Relaxed surfaces of HfAl2Ge (I4/mmm)

Miller indices refer to the conventional cell with roughly a = 3.9 Å, c = 9.1 Å. A slab's termination, or an adsorbate's site, needn't be the most stable one. Unless it was free, the lattice is the bulk crystal's, which may come from another functional.

A (112) slab with F added as an adsorbate (8 Al, 1 F, 4 Ge and 4 Hf atoms), relaxed in RPBE with the first 8 atoms held:
17
Lattice="5.365 0 0 0 5.5408 0 0 0 22.1173" pbc="T T F"
Ge 1.147 0 5.825
Al 4.019 1.404 6.227
Al 4.019 4.137 6.227
Hf 1.314 2.77 6.327
Hf 5.339 0 8.605
Al 2.631 1.371 8.596
Ge 5.228 2.77 8.58
Al 2.631 4.17 8.596
Hf 3.975 2.77 10.945
Al 1.311 4.14 11.05
Ge 3.978 -0.001 11.107
Al 1.31 1.406 11.05
Al 5.156 1.365 13.347
Al 5.157 4.18 13.346
Hf 2.499 0.004 13.702
Ge 2.812 2.775 13.684
F 2.199 0.006 15.597

A (112) slab with F added as an adsorbate (8 Al, 1 F, 4 Ge and 4 Hf atoms), relaxed in RPBE with the first 8 atoms held:
17
Lattice="5.365 0 0 0 5.5408 0 0 0 22.1173" pbc="T T F"
Ge 1.147 0 5.825
Al 4.019 1.404 6.227
Al 4.019 4.137 6.227
Hf 1.314 2.77 6.327
Hf 5.339 0 8.605
Al 2.631 1.371 8.596
Ge 5.228 2.77 8.58
Al 2.631 4.17 8.596
Ge 4.066 0.001 10.988
Hf 4.007 2.771 11.024
Al 1.3 1.402 11.078
Al 1.302 4.14 11.076
Hf 2.627 0.002 13.226
Al 5.244 1.345 13.523
Ge 2.628 2.772 13.534
Al 5.243 4.199 13.513
F 5.302 2.778 14.813

A (112) slab (8 Al, 4 Ge and 4 Hf atoms), relaxed in RPBE with the first 8 atoms held:
16
Lattice="5.365 0 0 0 5.5408 0 0 0 22.1173" pbc="T T F"
Ge 1.147 0 5.825
Al 4.019 1.404 6.227
Al 4.019 4.137 6.227
Hf 1.314 2.77 6.327
Hf 5.339 0 8.605
Al 2.631 1.371 8.596
Ge 5.228 2.77 8.58
Al 2.631 4.17 8.596
Ge 4.05 0 11.023
Al 1.297 1.4 11.013
Hf 3.963 2.77 11.008
Al 1.297 4.141 11.013
Hf 2.619 0 13.281
Al 5.281 1.367 13.39
Al 5.281 4.174 13.39
Ge 2.783 2.771 13.787
